Relaxed point defects in Ca3Si2O7 (P21/c)

Each is one defect in a periodic cell, named by the atoms that it adds and removes. Nearby atoms may have rearranged, and its site needn't be the most stable one. Unless it was free, the lattice is the bulk crystal's, which may come from another functional.

P in place of one O atom (Ca24O55PSi16, charge -1), relaxed in r2SCAN:
96
Lattice="5.2063 0 -9.1866 7.8582 -8.89 0.0058 -7.8582 -8.89 -0.0058" pbc="T T T"
Ca 7.442 -3.868 -9.153
Ca 3.01 -13.941 -9.127
Ca 7.462 -12.798 -9.055
O 5.308 -5.921 -8.556
O 5.375 -14.771 -8.489
Si 4.594 -11.411 -8.403
O 8.179 -7.98 -8.439
Si 4.615 -2.533 -8.352
O 4.489 -9.799 -8.319
O 0.492 -8.014 -8.26
O 4.513 -0.926 -8.28
O 3.194 -12.015 -7.898
O 8.863 -5.28 -7.936
O 3.223 -3.168 -7.864
O 1.196 -5.357 -7.838
Ca 2.168 -9.735 -7.698
Ca 10.033 -9.705 -7.724
Ca 5.953 -8.214 -7.691
Ca -1.832 -8.237 -7.646
O 0.388 -11.178 -7.53
O 8.259 -11.16 -7.511
O 5.794 -11.979 -7.387
Si 8.606 -6.796 -7.431
O 5.796 -3.089 -7.314
Si 0.809 -6.804 -7.246
O 10.085 -7.39 -6.94
Si 7.016 -11.266 -6.482
Si -0.818 -11.25 -6.45
O 2.076 -7.507 -6.402
O 7.477 -6.807 -6.265
Ca 1.796 -12.676 -6.154
O -0.385 -6.742 -6.164
Ca 5.72 -14.165 -6.071
Ca 1.847 -3.776 -6.11
O -3.186 -7.564 -6.023
Ca 5.742 -5.285 -6.032
O 3.431 -14.151 -5.855
O -1.225 -9.797 -5.886
O 6.51 -9.842 -5.933
O 4.647 -7.607 -5.897
Si 3.24 -15.761 -5.695
O 3.384 -5.346 -5.473
O -0.496 -12.428 -5.398
O 7.345 -12.444 -5.437
Si 3.269 -6.952 -5.386
O 2.523 -1.606 -5.253
O 2.476 -10.318 -5.234
Ca 7.941 -8.457 -4.709
Ca 0.326 -8.384 -4.668
Ca 4.725 -9.429 -4.494
Ca -3.145 -9.335 -4.529
P 2.431 -16.363 -3.852
O 2.87 -7.45 -3.888
Si 1.996 -10.811 -3.753
O -2.228 -5.344 -3.763
Si 1.983 -1.97 -3.754
O 1.874 -12.415 -3.709
O 5.716 -5.388 -3.743
O 1.839 -3.593 -3.665
O 8.4 -10.26 -3.338
O 0.607 -10.16 -3.285
O -1.467 -7.969 -3.284
O 6.299 -8.027 -3.194
Ca -0.49 -3.625 -3.156
Ca -0.48 -12.538 -3.106
Ca 3.388 -13.938 -2.992
O -2.237 -11.005 -2.991
O 5.624 -11.019 -2.964
Ca 3.41 -5.095 -3.015
O 3.158 -10.275 -2.677
Si -1.87 -6.515 -2.713
O -4.756 -10.378 -2.624
Si 6 -6.538 -2.647
Si -3.405 -11.007 -1.871
O -0.556 -5.788 -1.937
O -0.571 -14.746 -1.826
Si 4.461 -10.954 -1.845
Ca -0.807 -9.55 -1.578
O 4.803 -6.54 -1.56
Ca 7.134 -9.559 -1.534
Ca 3.068 -8.053 -1.493
O -2.976 -6.571 -1.532
O -3.732 -12.476 -1.293
Ca -4.7 -8.103 -1.309
O 1.985 -5.697 -1.316
O 2.014 -14.54 -1.212
O 4.074 -12.4 -1.249
O 0.703 -7.963 -0.982
Si 0.591 -6.355 -0.868
O 0.773 -16.862 -0.833
Si 0.638 -15.249 -0.791
O -3.08 -9.832 -0.806
O 4.804 -9.77 -0.813
O -0.176 -11.876 -0.712
O -0.152 -3.008 -0.662
Ca -2.178 -4.968 -0.057

P in place of one O atom (Ca24O55PSi16, charge +1), loosely relaxed in r2SCAN:
96
Lattice="5.2063 0 -9.1866 7.8582 -8.89 0.0058 -7.8582 -8.89 -0.0058" pbc="T T T"
Ca 7.437 -12.971 -9.083
Ca 7.423 -3.89 -9.137
O 5.617 -14.753 -8.521
O 8.205 -7.994 -8.458
O 5.435 -5.866 -8.531
Si 4.596 -11.458 -8.381
O 4.513 -9.846 -8.295
Si 4.573 -2.505 -8.321
O 4.452 -0.896 -8.265
O 0.479 -8.051 -8.228
O 8.894 -5.291 -7.958
Ca 9.955 -9.667 -7.889
O 1.207 -5.403 -7.91
O 3.208 -3.139 -7.75
O 3.266 -12.1 -7.743
Ca -1.783 -8.275 -7.7
Ca 5.961 -8.223 -7.712
O 0.447 -11.255 -7.558
Ca 2.18 -9.771 -7.648
O 5.879 -12.021 -7.473
Si 8.64 -6.802 -7.461
O 8.328 -11.173 -7.436
O 5.819 -3.029 -7.354
Si 0.852 -6.833 -7.247
O 10.163 -7.387 -7.027
Si -0.764 -11.253 -6.491
Si 7.024 -11.296 -6.491
O 2.177 -7.524 -6.49
O 7.568 -6.81 -6.246
Ca 1.773 -3.898 -6.161
Ca 5.758 -14.197 -6.073
Ca 1.769 -12.743 -6.125
O -3.108 -7.543 -6.066
O -0.271 -6.71 -6.096
Ca 5.766 -5.28 -6.063
O 6.467 -9.888 -5.945
O -1.087 -9.771 -5.949
O 4.722 -7.601 -5.866
Si 3.281 -15.878 -5.761
O 3.31 -14.301 -5.476
O 3.395 -5.356 -5.477
O 7.325 -12.479 -5.437
O -0.521 -12.423 -5.408
Si 3.315 -6.962 -5.413
O 2.371 -10.339 -5.203
Ca 7.714 -8.452 -4.696
O 2.624 -0.809 -4.677
Ca 0.52 -8.359 -4.629
Ca 4.612 -9.495 -4.535
Ca -2.765 -9.285 -4.532
P 2.497 -16.913 -4.016
O 2.836 -7.495 -3.947
O 2.037 -3.355 -3.901
O -2.175 -5.356 -3.788
O 5.734 -5.4 -3.753
O 1.812 -12.476 -3.683
Si 1.901 -10.872 -3.729
Si 1.943 -1.817 -3.495
O 8.281 -10.267 -3.295
O 0.5 -10.229 -3.274
O -1.358 -7.942 -3.268
Ca -0.559 -3.615 -3.174
Ca -0.588 -12.508 -3.109
O 6.193 -8.054 -3.142
Ca 3.438 -5.008 -3.063
Ca 3.445 -13.934 -3.049
O 5.508 -11.088 -3.046
O -2.465 -10.972 -3.021
O 3.055 -10.31 -2.662
Si -1.829 -6.504 -2.71
Si 5.939 -6.547 -2.633
O -5.019 -10.411 -2.157
Si 4.383 -10.992 -1.892
O -0.599 -5.744 -1.861
O -0.629 -14.801 -1.777
Si -3.478 -10.975 -1.757
O -3.019 -6.559 -1.617
O 4.719 -6.483 -1.583
Ca 7.047 -9.564 -1.494
Ca -0.798 -9.543 -1.522
Ca 3.046 -8.035 -1.546
O 2.013 -14.68 -1.444
O 1.954 -5.627 -1.428
O 4.031 -12.435 -1.263
O -3.71 -12.478 -1.23
Ca -4.679 -8.09 -1.24
O 0.709 -7.923 -0.975
O 0.757 -16.92 -0.858
O 4.758 -9.788 -0.892
Si 0.612 -6.313 -0.868
Si 0.653 -15.31 -0.85
O -0.351 -11.945 -0.725
O -3.017 -9.806 -0.749
O -0.313 -3.011 -0.653
Ca -2.161 -4.903 -0.087
Ca -2.232 -13.843 -0.045

P in place of one O atom (Ca24O55PSi16, charge +3), loosely relaxed in r2SCAN:
96
Lattice="5.2063 0 -9.1866 7.8582 -8.89 0.0058 -7.8582 -8.89 -0.0058" pbc="T T T"
Ca 7.522 -12.795 -9.113
P 0.384 -9.343 -8.582
O 5.08 -14.714 -8.511
Si 4.772 -11.505 -8.468
O 4.742 -9.883 -8.467
O 5.6 -5.853 -8.548
O 8.337 -7.872 -8.405
Si 4.648 -2.557 -8.399
O 4.328 -0.986 -8.304
O 1.248 -5.63 -7.989
O 3.327 -11.995 -7.924
O 8.92 -5.209 -7.846
Ca 9.931 -9.609 -7.701
Ca 6.119 -8.257 -7.692
Ca -2.363 -8.123 -7.666
O 3.54 -3.444 -7.652
O 6.113 -2.855 -7.607
O 8.4 -11.289 -7.493
O 5.914 -12.027 -7.371
Si 0.8 -7.039 -7.398
O 0.585 -10.417 -7.32
Si 8.577 -6.701 -7.323
Ca 2.935 -9.628 -7.21
O -0.613 -7.017 -6.645
Si 7.142 -11.311 -6.459
Si -0.804 -11.024 -6.474
O 9.889 -7.377 -6.521
O 4.367 -7.939 -6.21
O 1.84 -7.633 -6.243
O 7.362 -6.729 -6.248
Ca 5.668 -5.162 -6.184
Ca 1.939 -12.629 -6.127
Ca 1.916 -3.816 -6.098
Ca 5.682 -14.14 -6.038
O 6.727 -9.841 -5.933
O -1.464 -9.719 -5.862
O -3.347 -7.592 -5.727
O -0.353 -12.244 -5.566
O 3.378 -14.164 -5.464
O 3.362 -5.51 -5.537
Si 3.122 -15.754 -5.393
O 7.421 -12.498 -5.399
Si 3.227 -7.103 -5.417
O 2.81 -10.515 -5.16
O 2.527 -1.34 -5.184
Ca 0.104 -8.336 -4.74
Ca 8.198 -8.314 -4.71
Ca -3.139 -9.399 -4.386
Ca 4.92 -9.399 -4.434
O 2.481 -16.167 -3.955
O 3.073 -7.577 -3.887
O 5.705 -5.266 -3.879
O -2.112 -5.404 -3.756
O 1.818 -12.438 -3.663
Si 2.074 -10.844 -3.741
O 1.927 -3.455 -3.688
Si 2.006 -1.848 -3.729
O 0.657 -10.113 -3.504
O 6.395 -7.904 -3.311
Ca -0.476 -12.479 -3.176
O 8.498 -10.058 -3.234
O -1.497 -8.049 -3.211
Ca 3.398 -5.101 -3.121
Ca -0.481 -3.648 -3.113
Ca 3.395 -13.903 -3.021
O 5.63 -11.014 -2.938
Si 5.998 -6.43 -2.785
Si -1.949 -6.598 -2.68
O 3.105 -10.334 -2.555
O -4.694 -10.164 -2.614
O -2.214 -10.836 -2.515
O -0.612 -14.588 -1.944
Si 4.463 -10.978 -1.814
Ca -5.206 -7.872 -1.815
Si -3.555 -10.904 -1.652
O -3.254 -6.661 -1.729
O 4.795 -6.446 -1.697
O -0.747 -5.956 -1.706
Ca -0.502 -9.601 -1.612
Ca 7.034 -9.527 -1.554
O 1.868 -5.701 -1.584
Ca 3.154 -8.056 -1.507
O 1.906 -14.579 -1.224
O 4.15 -12.46 -1.246
O -3.948 -12.366 -1.177
O 0.835 -8 -0.917
Si 0.613 -6.415 -0.882
O 0.549 -16.746 -0.84
Si 0.448 -15.127 -0.792
O 0.037 -11.985 -0.754
O 4.779 -9.784 -0.783
O -0.267 -3.049 -0.733
O -3.522 -9.764 -0.339
Ca -2.315 -13.834 -0.079
Ca -2.175 -4.972 -0.092
Ca 2.055 -4.101 -0.042

P in place of one O atom (Ca24O55PSi16, atomic moments summing to 0.5 μB), loosely relaxed in r2SCAN:
96
Lattice="5.2063 0 -9.1866 7.8582 -8.89 0.0058 -7.8582 -8.89 -0.0058" pbc="T T T"
Ca 7.461 -12.863 -9.059
Ca 7.418 -3.872 -9.145
O 5.457 -14.768 -8.496
O 5.334 -5.913 -8.547
Si 4.589 -11.439 -8.394
O 8.195 -7.985 -8.433
O 4.497 -9.827 -8.317
Si 4.609 -2.519 -8.342
O 4.503 -0.912 -8.269
O 0.491 -8.019 -8.243
O 8.883 -5.275 -7.95
O 3.204 -12.046 -7.847
O 1.195 -5.365 -7.841
O 3.221 -3.158 -7.843
Ca 2.173 -9.745 -7.684
Ca 10.014 -9.697 -7.747
Ca 5.949 -8.221 -7.702
Ca -1.815 -8.241 -7.648
O 0.398 -11.19 -7.539
O 8.262 -11.174 -7.517
O 5.809 -12.015 -7.41
Si 8.616 -6.786 -7.442
O 5.798 -3.073 -7.313
Si 0.816 -6.808 -7.232
O 10.113 -7.366 -6.957
Si -0.804 -11.251 -6.457
Si 7.012 -11.284 -6.498
O 2.095 -7.513 -6.411
O 7.511 -6.796 -6.255
Ca 5.742 -14.164 -6.061
Ca 1.785 -12.683 -6.15
O -0.372 -6.746 -6.142
Ca 1.843 -3.766 -6.118
O 6.474 -9.868 -5.954
O -3.184 -7.581 -5.992
Ca 5.744 -5.283 -6.04
O -1.193 -9.794 -5.889
O 4.664 -7.604 -5.89
Si 3.252 -15.779 -5.723
O 3.405 -14.174 -5.663
O 3.38 -5.344 -5.474
O -0.493 -12.43 -5.401
O 7.349 -12.447 -5.436
Si 3.279 -6.951 -5.389
O 2.448 -10.332 -5.221
O 2.507 -1.406 -5.219
Ca 7.821 -8.487 -4.733
Ca 0.389 -8.38 -4.645
Ca 4.674 -9.452 -4.504
Ca -3.031 -9.375 -4.535
P 2.356 -16.399 -3.859
O 2.86 -7.46 -3.898
O -2.195 -5.354 -3.773
O 1.87 -12.443 -3.695
Si 1.979 -10.836 -3.739
O 5.719 -5.387 -3.746
O 1.881 -3.518 -3.715
Si 1.982 -1.899 -3.748
O 0.589 -10.188 -3.272
O 8.391 -10.223 -3.323
O -1.455 -7.978 -3.279
O 6.253 -8.04 -3.186
Ca -0.478 -3.613 -3.155
Ca -0.492 -12.54 -3.108
Ca 3.456 -13.904 -3.004
O -2.255 -11.003 -2.994
O 5.608 -11.038 -2.979
Ca 3.4 -5.074 -3.031
O 3.143 -10.291 -2.672
Si -1.848 -6.519 -2.714
Si 5.976 -6.543 -2.651
O -4.754 -10.291 -2.622
Si -3.419 -10.976 -1.87
Si 4.454 -10.964 -1.85
O -0.56 -5.787 -1.918
O -0.583 -14.779 -1.821
Ca -0.795 -9.562 -1.561
O -2.994 -6.556 -1.569
O 4.774 -6.515 -1.572
Ca 7.114 -9.555 -1.52
Ca 3.07 -8.054 -1.499
O 2.015 -14.584 -1.311
O -3.776 -12.441 -1.306
O 4.072 -12.414 -1.255
Ca -4.675 -8.1 -1.263
O 1.981 -5.684 -1.334
O 0.708 -7.96 -0.974
Si 0.6 -6.352 -0.863
O 0.788 -16.883 -0.837
Si 0.647 -15.272 -0.81
O -3.065 -9.821 -0.795
O 4.8 -9.777 -0.823
O -0.248 -11.926 -0.714
O -0.175 -3.002 -0.656
Ca -2.165 -4.961 -0.052
Ca -2.224 -13.869 -0.031

P in place of one O atom (Ca24O55PSi16, charge +2, atomic moments summing to 0.5 μB), loosely relaxed in r2SCAN:
96
Lattice="5.2063 0 -9.1866 7.8582 -8.89 0.0058 -7.8582 -8.89 -0.0058" pbc="T T T"
Ca 7.438 -12.975 -9.093
Ca 7.417 -3.931 -9.129
O 5.63 -14.778 -8.51
O 5.448 -5.862 -8.533
Si 4.599 -11.466 -8.377
O 8.198 -7.996 -8.441
O 4.514 -9.854 -8.295
Si 4.57 -2.501 -8.334
O 4.445 -0.89 -8.264
O 0.477 -8.059 -8.202
Ca 9.945 -9.681 -7.919
O 1.206 -5.407 -7.917
O 8.926 -5.309 -7.948
O 3.21 -3.143 -7.756
O 3.275 -12.102 -7.725
Ca -1.787 -8.267 -7.704
Ca 5.943 -8.223 -7.724
O 0.471 -11.29 -7.584
Ca 2.182 -9.776 -7.64
O 5.894 -12.031 -7.483
O 8.337 -11.165 -7.414
Si 8.643 -6.81 -7.449
O 5.826 -3.02 -7.377
Si 0.861 -6.831 -7.237
O 10.15 -7.438 -6.98
Si -0.742 -11.261 -6.524
Si 7.021 -11.296 -6.489
O 2.194 -7.519 -6.49
O 7.6 -6.801 -6.209
Ca 1.773 -3.905 -6.166
Ca 5.794 -14.18 -6.072
Ca 1.774 -12.743 -6.128
O -0.253 -6.7 -6.08
Ca 5.766 -5.27 -6.055
O 6.433 -9.899 -5.951
O -1.029 -9.766 -6
O -3.092 -7.587 -5.99
O 4.743 -7.595 -5.862
Si 3.313 -15.864 -5.797
O 3.318 -14.308 -5.478
O 3.404 -5.35 -5.474
O 7.325 -12.473 -5.428
O -0.525 -12.417 -5.421
Si 3.334 -6.955 -5.415
O 2.355 -10.333 -5.202
Ca 7.592 -8.471 -4.711
Ca -2.625 -9.372 -4.559
Ca 0.571 -8.339 -4.617
O 2.638 -0.709 -4.623
Ca 4.564 -9.508 -4.547
P 2.515 -16.931 -4.011
O 2.849 -7.5 -3.952
O 2.067 -3.308 -3.918
O -2.168 -5.349 -3.8
O 1.797 -12.478 -3.693
Si 1.878 -10.873 -3.73
O 5.735 -5.398 -3.745
Si 1.935 -1.802 -3.454
O 0.476 -10.23 -3.285
O 8.287 -10.21 -3.308
O -1.358 -7.951 -3.288
Ca -0.581 -3.613 -3.167
Ca -0.584 -12.521 -3.112
O 5.487 -11.091 -3.061
O 6.169 -8.053 -3.121
Ca 3.435 -5.001 -3.066
Ca 3.456 -13.878 -3.039
O -2.472 -10.985 -3.006
O 3.034 -10.314 -2.664
Si -1.838 -6.514 -2.736
Si 5.924 -6.542 -2.62
O -5.009 -10.368 -2.149
Si 4.371 -10.984 -1.899
O -0.632 -14.811 -1.77
O -0.641 -5.76 -1.841
Si -3.478 -10.976 -1.736
O -3.079 -6.588 -1.701
O 4.705 -6.465 -1.572
O 2.006 -14.678 -1.462
Ca -0.786 -9.552 -1.513
Ca 7.03 -9.555 -1.486
Ca 3.044 -8.028 -1.543
O 1.93 -5.628 -1.458
O 4.035 -12.429 -1.259
O -3.738 -12.476 -1.224
Ca -4.696 -8.092 -1.179
O 0.705 -7.925 -0.977
O 0.768 -16.926 -0.871
Si 0.654 -15.314 -0.851
O 4.747 -9.774 -0.909
Si 0.601 -6.315 -0.875
O -0.367 -11.959 -0.724
O -3.013 -9.797 -0.745
O -0.33 -2.999 -0.674
Ca -2.228 -13.815 -0.058
Ca -2.165 -4.903 -0.085

V in place of one Si atom (Ca24O56Si15V, charge +1), loosely relaxed in r2SCAN:
96
Lattice="5.2063 0 -9.1866 7.8582 -8.89 0.0058 -7.8582 -8.89 -0.0058" pbc="T T T"
Ca 7.436 -12.795 -9.101
Ca 7.397 -3.91 -9.124
O 5.365 -14.816 -8.488
O 5.325 -5.887 -8.541
Si 4.608 -11.443 -8.361
O 8.222 -7.982 -8.412
Si 4.608 -2.508 -8.359
O 4.476 -9.836 -8.284
O 0.455 -7.984 -8.346
O 4.482 -0.898 -8.267
O 3.231 -12.104 -7.858
O 8.992 -5.351 -7.876
O 1.149 -5.341 -7.86
O 3.223 -3.166 -7.876
Ca 9.985 -9.73 -7.765
Ca 2.151 -9.707 -7.708
Ca -1.805 -8.254 -7.687
Ca 5.926 -8.22 -7.667
O 0.405 -11.211 -7.565
O 8.263 -11.197 -7.538
Si 8.534 -6.806 -7.367
O 5.804 -11.975 -7.321
Si 0.768 -6.801 -7.295
O 5.788 -3.059 -7.314
Si -0.794 -11.254 -6.478
Si 7.056 -11.25 -6.465
O 9.804 -7.562 -6.52
O 2.029 -7.513 -6.452
O 7.369 -6.762 -6.252
Ca 1.791 -12.633 -6.169
O -0.438 -6.772 -6.214
Ca 5.779 -14.107 -6.069
Ca 5.654 -5.254 -6.051
Ca 1.843 -3.764 -6.135
O -1.176 -9.791 -5.916
O 6.626 -9.799 -5.913
O -3.175 -7.664 -5.873
O 4.586 -7.626 -5.901
O 3.391 -14.19 -5.518
O 3.326 -5.359 -5.487
V 3.21 -15.87 -5.412
O -0.481 -12.424 -5.416
O 7.384 -12.421 -5.404
Si 3.207 -6.968 -5.408
O 2.445 -10.342 -5.27
O 2.492 -1.376 -5.257
Ca 0.403 -8.367 -4.65
Ca 8.103 -8.411 -4.721
Ca -2.953 -9.532 -4.493
Ca 4.785 -9.43 -4.518
O 2.751 -7.452 -3.918
O 2.772 -16.289 -3.818
Si 2.004 -10.828 -3.776
O -2.206 -5.385 -3.806
O 5.697 -5.353 -3.766
Si 2.026 -1.876 -3.774
O 1.894 -12.442 -3.719
O 1.901 -3.485 -3.708
O 0.62 -10.181 -3.276
O 8.494 -10.12 -3.281
O -1.475 -8.007 -3.285
O 6.376 -7.996 -3.274
Ca -0.45 -12.546 -3.124
Ca -0.438 -3.611 -3.121
Ca 3.413 -13.944 -2.958
O 5.666 -11.027 -2.966
Ca 3.375 -5.095 -3.046
O -2.191 -11.053 -2.93
O 3.191 -10.285 -2.736
O -4.645 -10.241 -2.726
Si -1.864 -6.54 -2.732
Si 5.989 -6.534 -2.709
Si -3.403 -10.978 -1.855
Si 4.47 -10.966 -1.878
O -0.598 -5.809 -1.902
O -0.597 -14.738 -1.848
O -3.059 -6.571 -1.636
O 4.78 -6.567 -1.634
Ca -0.766 -9.581 -1.541
Ca 7.092 -9.541 -1.546
Ca 3.043 -8.07 -1.499
Ca -4.758 -8.091 -1.398
O 1.973 -14.58 -1.305
O -3.823 -12.43 -1.303
O 4.071 -12.417 -1.291
O 1.961 -5.694 -1.334
O 0.758 -16.869 -0.897
O 0.695 -7.965 -0.934
Si 0.601 -15.261 -0.81
O -3.076 -9.804 -0.802
O 4.783 -9.778 -0.839
Si 0.579 -6.357 -0.85
O -0.149 -11.92 -0.666
O -0.137 -2.972 -0.668
Ca -2.245 -13.858 -0.104
Ca -2.208 -4.977 -0.065

V in place of one Si atom (Ca24O56Si15V, charge -1, atomic moments summing to 1.8 μB), loosely relaxed in r2SCAN:
96
Lattice="5.2063 0 -9.1866 7.8582 -8.89 0.0058 -7.8582 -8.89 -0.0058" pbc="T T T"
Ca 7.495 -12.8 -9.054
Ca 7.454 -3.911 -9.109
O 5.222 -14.908 -8.56
O 5.32 -5.893 -8.52
Si 4.613 -11.499 -8.375
O 0.43 -8.016 -8.382
O 8.29 -7.944 -8.364
Si 4.634 -2.54 -8.377
O 4.57 -9.876 -8.257
O 4.501 -0.932 -8.303
O 1.169 -5.39 -7.884
O 9.033 -5.325 -7.887
O 3.27 -3.217 -7.876
O 3.187 -12.049 -7.842
O 8.404 -11.206 -7.693
Ca 2.189 -9.749 -7.71
Ca 10.022 -9.682 -7.732
Ca -1.9 -8.212 -7.657
O 0.412 -11.2 -7.552
Ca 5.991 -8.208 -7.607
O 5.799 -12.203 -7.495
Si 0.74 -6.841 -7.326
Si 8.61 -6.77 -7.309
O 5.817 -3.074 -7.326
Si -0.788 -11.246 -6.47
O 1.997 -7.536 -6.452
V 7.101 -11.163 -6.389
O 9.856 -7.49 -6.438
O -0.475 -6.806 -6.26
O 7.41 -6.656 -6.233
Ca 1.798 -3.771 -6.162
Ca 5.7 -14.129 -6.054
Ca 1.825 -12.673 -6.129
Ca 5.629 -5.24 -6.061
O -1.205 -9.792 -5.914
O -3.298 -7.651 -5.915
O 4.553 -7.595 -5.915
O 6.721 -9.476 -5.775
O 3.327 -14.247 -5.489
O 3.285 -5.353 -5.49
Si 3.2 -15.852 -5.41
O 7.414 -12.683 -5.363
O -0.48 -12.414 -5.406
Si 3.168 -6.961 -5.411
O 2.415 -10.333 -5.263
O 2.546 -1.464 -5.256
Ca 0.361 -8.381 -4.678
Ca 8.224 -8.224 -4.6
Ca -3.048 -9.431 -4.532
Ca 4.861 -9.355 -4.497
O 2.745 -16.311 -3.909
O 2.727 -7.431 -3.912
Si 2.004 -10.807 -3.76
O -2.219 -5.384 -3.756
O 5.644 -5.35 -3.779
Si 2.023 -1.896 -3.773
O 1.875 -12.415 -3.674
O 1.886 -3.5 -3.666
O 8.496 -10.109 -3.322
O -1.462 -8.006 -3.272
O 0.63 -10.146 -3.248
O 6.354 -7.977 -3.236
Ca -0.459 -3.669 -3.155
Ca -0.481 -12.511 -3.123
Ca 3.365 -14.011 -3.025
O -2.223 -11.016 -2.994
O 5.683 -11.017 -2.977
Ca 3.356 -5.1 -3.042
O 3.208 -10.269 -2.737
O -4.675 -10.243 -2.699
Si -1.873 -6.552 -2.71
Si 5.972 -6.508 -2.708
O -0.569 -14.716 -1.933
Si -3.394 -10.967 -1.879
Si 4.482 -10.972 -1.889
O -0.594 -5.839 -1.875
Ca 7.106 -9.584 -1.567
O -3.055 -6.601 -1.605
O 4.787 -6.537 -1.609
Ca -0.768 -9.584 -1.521
Ca -4.787 -8.085 -1.464
Ca 3.071 -8.068 -1.45
O 1.966 -14.589 -1.273
O -3.805 -12.424 -1.326
O 4.097 -12.437 -1.338
O 1.967 -5.702 -1.307
O 0.746 -16.884 -0.982
Si 0.576 -15.28 -0.853
O 0.725 -7.975 -0.897
O -0.339 -11.93 -0.752
O -3.054 -9.808 -0.813
O 4.802 -9.787 -0.843
Si 0.587 -6.368 -0.82
O -0.108 -3 -0.683
Ca -2.188 -13.836 -0.081
Ca -2.216 -4.981 -0.083

V in place of one Si atom (Ca24O56Si15V, atomic moments summing to 0.9 μB), loosely relaxed in r2SCAN:
96
Lattice="5.2063 0 -9.1866 7.8582 -8.89 0.0058 -7.8582 -8.89 -0.0058" pbc="T T T"
Ca 7.499 -12.809 -9.066
Ca 7.454 -3.912 -9.101
O 5.27 -14.857 -8.524
O 5.304 -5.896 -8.53
Si 4.587 -11.471 -8.387
O 0.435 -7.993 -8.36
O 8.272 -7.973 -8.362
Si 4.624 -2.537 -8.381
O 4.538 -9.856 -8.267
O 4.487 -0.93 -8.298
O 1.156 -5.361 -7.856
O 9.011 -5.343 -7.88
O 3.254 -3.215 -7.891
O 3.204 -12.068 -7.816
Ca 2.166 -9.728 -7.704
Ca 10.021 -9.683 -7.725
Ca -1.892 -8.231 -7.653
O 8.356 -11.217 -7.572
Ca 5.96 -8.188 -7.648
O 5.815 -12.118 -7.479
O 0.41 -11.201 -7.546
Si 0.734 -6.817 -7.301
Si 8.596 -6.794 -7.312
O 5.807 -3.074 -7.335
Si -0.799 -11.249 -6.472
O 1.987 -7.514 -6.423
O 9.848 -7.516 -6.448
V 7.039 -11.227 -6.339
O -0.487 -6.777 -6.242
O 7.396 -6.708 -6.23
Ca 5.619 -14.199 -6.082
Ca 1.806 -12.676 -6.124
Ca 1.875 -3.763 -6.145
Ca 5.652 -5.244 -6.046
O -1.211 -9.793 -5.916
O -3.303 -7.638 -5.913
O 4.561 -7.61 -5.932
O 6.667 -9.585 -5.828
O 3.303 -14.26 -5.491
O 3.313 -5.358 -5.475
Si 3.176 -15.866 -5.411
O -0.498 -12.42 -5.408
Si 3.188 -6.964 -5.405
O 7.423 -12.579 -5.333
O 2.42 -10.322 -5.252
O 2.527 -1.473 -5.254
Ca 0.357 -8.389 -4.679
Ca 8.232 -8.242 -4.602
Ca -3.047 -9.431 -4.528
Ca 4.789 -9.331 -4.454
O 2.713 -16.325 -3.916
O 2.791 -7.456 -3.902
Si 1.994 -10.809 -3.756
O -2.204 -5.363 -3.787
O 5.661 -5.346 -3.764
Si 2.01 -1.904 -3.766
O 1.866 -12.417 -3.68
O 1.871 -3.511 -3.667
O 0.618 -10.15 -3.25
O 8.471 -10.125 -3.328
O -1.467 -7.993 -3.289
O 6.366 -7.975 -3.249
Ca -0.491 -12.507 -3.12
Ca -0.447 -3.647 -3.051
Ca 3.358 -14.006 -3.032
O -2.235 -11.007 -2.988
O 5.67 -11.012 -2.973
Ca 3.368 -5.098 -3.032
O 3.193 -10.276 -2.721
O -4.697 -10.248 -2.691
Si -1.875 -6.535 -2.736
Si 5.981 -6.51 -2.698
O -0.578 -14.716 -1.894
Si -3.407 -10.965 -1.873
Si 4.472 -10.977 -1.88
O -0.605 -5.824 -1.883
Ca 7.09 -9.557 -1.558
O -3.067 -6.584 -1.64
O 4.791 -6.549 -1.604
Ca -0.789 -9.565 -1.54
Ca 3.062 -8.067 -1.451
Ca -4.79 -8.078 -1.449
O 1.97 -14.585 -1.272
O -3.804 -12.425 -1.316
O 4.088 -12.441 -1.323
O 1.957 -5.692 -1.313
O 0.737 -16.872 -0.938
O 0.714 -7.967 -0.913
Si 0.582 -15.264 -0.827
O -3.071 -9.804 -0.807
O 4.786 -9.798 -0.826
Si 0.577 -6.361 -0.832
O -0.336 -11.927 -0.74
O -0.118 -2.991 -0.691
Ca -2.208 -13.838 -0.077
Ca -2.224 -5.012 -0.071
